Relaxed point defects in Ca3CdZnAs2S2 (P2/m)

Each is one defect in a periodic cell, named by the atoms that it adds and removes. Nearby atoms may have rearranged, and its site needn't be the most stable one. Unless it was free, the lattice is the bulk crystal's, which may come from another functional.

One S vacancy (As16Ca24Cd8S15Zn8), relaxed in r2SCAN+rVV10:
71
Lattice="7.2215 -8.324 -0.0028 7.2215 8.324 -0.0028 12.0299 0 13.5306" pbc="T T T"
Zn 8.425 -4.166 0.929
Cd 4.809 -2.082 0.926
Cd 12.037 -2.075 0.924
Zn 1.201 0 0.941
Zn 8.423 0 0.925
Cd 4.809 2.082 0.926
Cd 12.037 2.075 0.924
Zn 8.425 4.166 0.929
As 9.535 -6.249 1.832
As 6.12 -4.162 1.789
As 9.538 -2.081 1.814
As 6.121 0 1.788
As 13.347 0 1.806
As 9.538 2.081 1.814
As 6.12 4.162 1.789
As 9.535 6.249 1.832
Ca 10.833 -4.164 3.562
Ca 7.213 -2.08 3.609
Ca 14.419 -2.096 3.608
Ca 3.649 0 3.553
Ca 10.837 0 3.563
Ca 7.213 2.08 3.609
Ca 14.419 2.096 3.608
Ca 10.833 4.164 3.562
S 12.034 -6.241 5.164
S 8.425 -4.157 5.178
S 12.017 -2.086 5.164
S 8.426 0 5.178
S 12.017 2.086 5.164
S 8.425 4.157 5.178
S 12.034 6.241 5.164
Ca 13.237 -4.16 6.761
Ca 9.62 -2.081 6.763
Ca 16.855 -2.095 6.76
Ca 6.015 0 6.764
Ca 13.209 0 6.766
Ca 9.62 2.081 6.763
Ca 16.855 2.095 6.76
Ca 13.237 4.16 6.761
S 18.043 -4.16 8.344
S 14.446 -2.076 8.35
S 10.822 0 8.349
S 18.037 0 8.332
S 14.446 2.076 8.35
S 18.043 4.16 8.344
S 14.444 -6.243 8.363
S 14.444 6.243 8.363
Ca 12.044 -2.081 9.92
Ca 19.262 -2.08 9.915
Ca 12.044 2.081 9.92
Ca 19.262 2.08 9.915
Ca 15.633 -4.161 9.964
Ca 15.632 0 9.957
Ca 22.855 0 9.961
Ca 15.633 4.161 9.964
As 16.937 -6.243 11.706
As 20.352 -4.163 11.732
As 16.934 -2.08 11.706
As 13.131 0 11.739
As 20.352 0 11.731
As 16.934 2.08 11.706
As 20.352 4.163 11.732
As 16.937 6.243 11.706
Zn 18.05 -4.161 12.596
Cd 14.437 -2.081 12.608
Cd 21.66 -2.082 12.596
Zn 18.049 0 12.593
Zn 25.271 0 12.598
Cd 14.437 2.081 12.608
Cd 21.66 2.082 12.596
Zn 18.05 4.161 12.596
